Relaxed structures: Pmmn Cu3Sn(100) on Imm2 Cu2GeTe3(010)

4 cells of Cu3Sn(100) on 4 of Cu2GeTe3(010), with [01-1] along [10-1]; the film is strained by +2.0% and −4.9% in the plane and +1.9% along its normal. The learned potential PET-MAD placed the film on the substrate, for up to three pairs of terminations. DFT then relaxed up to 6 Å on each side of the interface, with the rest of the substrate held and the rest of the film rigid, and the same atoms of each slab alone.

The interface (88 Cu, 8 Ge, 24 Sn and 24 Te atoms), relaxed in r2SCAN+rVV10:
144
Lattice="4.2799 5.8861 0 -12.8396 5.8861 0 0 0 38.4" pbc="T T F"
Te -6.427 4.366 7.162
Te -2.147 4.366 7.162
Te 2.133 4.366 7.162
Te -6.427 10.252 7.162
Cu -8.565 5.487 7.842
Cu -4.285 5.487 7.842
Cu -0.005 5.487 7.842
Cu -8.565 11.373 7.842
Ge -6.423 3.132 9.416
Ge -2.143 3.132 9.416
Ge 2.137 3.132 9.416
Ge -6.423 9.018 9.416
Te -0.003 1.495 9.462
Te -8.563 7.382 9.462
Te -4.283 7.382 9.462
Te -0.003 7.382 9.462
Cu 0.002 0.016 11.541
Cu -8.558 5.902 11.541
Cu -4.278 5.902 11.541
Cu 0.002 5.902 11.541
Te -6.418 4.535 11.618
Te -2.139 4.535 11.618
Te 2.141 4.535 11.618
Te -6.418 10.421 11.618
Te 0.032 1.616 13.516
Te -8.58 7.462 13.523
Te 0.044 7.515 13.507
Cu -2.098 2.975 13.632
Te -4.278 7.383 13.605
Cu -6.403 8.768 13.578
Cu -2.148 8.781 13.585
Cu 2.154 2.991 13.659
Ge -0.01 0.141 15.649
Ge -8.615 5.915 15.61
Te -1.842 4.523 15.691
Te 2.062 4.534 15.745
Te -6.498 10.195 15.697
Te -6.533 4.253 15.752
Ge -4.241 5.88 15.787
Ge 0.075 6.442 15.905
Te -8.886 7.626 17.53
Te 0.343 1.763 17.754
Te -4.692 7.537 17.959
Cu -6.786 9.056 17.977
Cu -6.844 3.27 18.094
Cu -1.434 3.799 18.141
Te -4.064 2.822 18.157
Cu 1.3 4.264 18.201
Sn -7.385 5.179 19.936
Cu -11.843 6.376 20.014
Cu -9.248 7.011 20.042
Sn -8.419 9.728 19.981
Cu -4.733 5.889 20.096
Sn -2.002 6.49 20.074
Cu -5.75 10.229 20.074
Sn -1.17 2.083 20.249
Cu 1.774 2.905 20.205
Cu -5.502 3.318 20.232
Cu -2.955 4.082 20.184
Cu -0.142 4.628 20.172
Cu 2.345 5.406 20.169
Cu 0.575 7.103 20.161
Cu -6.521 7.799 20.165
Cu -3.798 8.533 20.244
Sn -10.42 5.899 22.207
Cu -7.72 6.695 22.228
Cu -9.517 8.447 22.223
Cu 0.527 1.826 22.301
Cu -8.478 4.082 22.296
Cu -5.897 4.796 22.273
Cu -3.236 5.5 22.305
Cu -0.551 6.209 22.335
Cu -2.382 8.176 22.314
Cu -7.008 9.193 22.317
Cu -8.834 11.141 22.288
Sn -4.004 2.924 22.402
Cu -1.386 3.801 22.364
Sn 1.33 4.362 22.419
Cu 2.067 6.878 22.399
Sn -5.051 7.413 22.358
Cu -9.284 7.013 24.45
Sn -0.994 2.194 24.5
Cu 1.712 2.791 24.52
Cu -5.551 3.324 24.531
Cu -2.856 4.094 24.54
Cu -0.208 4.778 24.548
Sn -7.398 5.185 24.496
Cu 2.501 5.547 24.535
Cu -4.725 5.761 24.497
Cu -11.925 6.251 24.471
Sn -2.086 6.624 24.5
Cu 0.613 7.207 24.549
Cu -6.588 7.769 24.491
Cu -3.914 8.537 24.52
Sn -8.49 9.559 24.509
Cu -5.773 10.221 24.46
Cu -2.137 1.06 26.699
Cu 0.526 1.831 26.695
Sn -3.996 2.944 26.666
Cu -1.341 3.787 26.718
Cu -8.557 4.003 26.699
Sn 1.353 4.415 26.666
Cu -5.894 4.774 26.695
Cu -3.207 5.474 26.699
Sn -10.416 5.887 26.666
Cu -0.544 6.245 26.695
Cu -7.761 6.73 26.718
Sn -5.066 7.359 26.666
Cu -2.411 8.202 26.718
Cu -9.627 8.417 26.699
Cu -6.964 9.188 26.695
Cu -8.831 11.145 26.718
Sn -0.995 2.159 28.855
Cu 1.688 2.882 28.862
Cu -5.448 3.305 28.873
Cu -2.938 4.018 28.877
Cu -0.098 4.776 28.873
Sn -7.414 5.102 28.855
Cu 2.412 5.49 28.877
Cu -4.732 5.825 28.862
Cu -11.868 6.248 28.873
Sn -2.065 6.573 28.855
Cu -9.358 6.961 28.877
Cu 0.618 7.296 28.862
Cu -6.518 7.719 28.873
Cu -4.008 8.433 28.877
Sn -8.484 9.516 28.855
Cu -5.802 10.24 28.862
Cu -1.345 3.817 30.932
Cu -7.765 6.76 30.932
Cu -2.415 8.231 30.932
Cu -8.835 11.174 30.932
Cu -2.164 1.129 30.976
Cu 0.553 1.9 30.963
Cu -8.584 4.072 30.976
Cu -5.867 4.843 30.963
Cu -3.234 5.544 30.976
Cu -0.517 6.314 30.963
Cu -9.654 8.487 30.976
Cu -6.937 9.257 30.963
Sn -4.008 3.001 31.305
Sn 1.342 4.472 31.305
Sn -10.428 5.944 31.305
Sn -5.078 7.415 31.305

The strained slab of Pmmn Cu3Sn(100) alone (72 Cu and 24 Sn atoms), relaxed in r2SCAN+rVV10:
96
Lattice="4.2799 5.8861 0 -12.8396 5.8861 0 0 0 25.6" pbc="T T F"
Sn -0.982 2.164 7.098
Sn -7.403 5.108 7.097
Sn -2.052 6.579 7.097
Sn -8.474 9.523 7.097
Cu 1.695 2.814 7.422
Cu -5.527 3.264 7.391
Cu -2.849 4.041 7.401
Cu -0.172 4.737 7.391
Cu 2.497 5.511 7.4
Cu -4.725 5.755 7.423
Cu -11.945 6.208 7.393
Cu -9.27 6.984 7.401
Cu 0.625 7.23 7.421
Cu -6.598 7.679 7.392
Cu -3.917 8.456 7.401
Cu -5.795 10.17 7.423
Cu -2.071 1.136 9.501
Cu 0.44 1.834 9.506
Sn -4.017 2.981 9.506
Cu -1.348 3.746 9.517
Cu -8.489 4.08 9.5
Sn 1.332 4.451 9.508
Cu -5.979 4.779 9.506
Cu -3.139 5.552 9.5
Sn -10.437 5.923 9.507
Cu -0.628 6.25 9.506
Cu -7.769 6.688 9.518
Sn -5.087 7.396 9.505
Cu -2.418 8.161 9.518
Cu -9.56 8.494 9.5
Cu -7.05 9.193 9.506
Cu -8.84 11.103 9.517
Sn -1.009 2.225 11.732
Cu 1.692 2.833 11.675
Cu -5.537 3.333 11.686
Cu -2.867 4.104 11.683
Cu -0.188 4.804 11.687
Sn -7.429 5.167 11.732
Cu 2.484 5.575 11.684
Cu -4.728 5.779 11.673
Cu -11.958 6.274 11.687
Sn -2.078 6.64 11.732
Cu -9.286 7.045 11.683
Cu 0.622 7.249 11.674
Cu -6.607 7.746 11.686
Cu -3.938 8.517 11.682
Sn -8.499 9.581 11.732
Cu -5.798 10.192 11.674
Cu -2.139 1.079 13.883
Cu 0.524 1.85 13.88
Sn -3.998 2.963 13.851
Cu -1.343 3.807 13.903
Cu -8.559 4.022 13.883
Sn 1.351 4.435 13.851
Cu -5.896 4.793 13.88
Cu -3.209 5.494 13.883
Sn -10.418 5.906 13.851
Cu -0.546 6.265 13.88
Cu -7.763 6.75 13.903
Sn -5.068 7.378 13.851
Cu -2.413 8.221 13.903
Cu -9.629 8.437 13.883
Cu -6.966 9.208 13.88
Cu -8.833 11.164 13.903
Sn -0.997 2.178 16.04
Cu 1.686 2.901 16.047
Sn -7.416 5.121 16.04
Cu -4.734 5.844 16.047
Sn -2.067 6.593 16.04
Cu 0.616 7.316 16.047
Sn -8.486 9.536 16.04
Cu -5.804 10.259 16.047
Cu -5.45 3.324 16.058
Cu -2.94 4.037 16.061
Cu -0.1 4.796 16.058
Cu 2.41 5.509 16.061
Cu -11.87 6.267 16.058
Cu -9.36 6.981 16.061
Cu -6.52 7.739 16.058
Cu -4.01 8.452 16.061
Cu 0.551 1.919 18.148
Cu -1.347 3.836 18.116
Cu -5.869 4.862 18.148
Cu -0.519 6.334 18.148
Cu -7.767 6.779 18.116
Cu -2.417 8.251 18.116
Cu -6.939 9.277 18.148
Cu -8.837 11.194 18.116
Cu -2.166 1.149 18.16
Cu -8.586 4.092 18.16
Cu -3.236 5.563 18.16
Cu -9.656 8.506 18.16
Sn -4.01 3.02 18.489
Sn 1.34 4.491 18.489
Sn -10.43 5.963 18.489
Sn -5.08 7.435 18.489
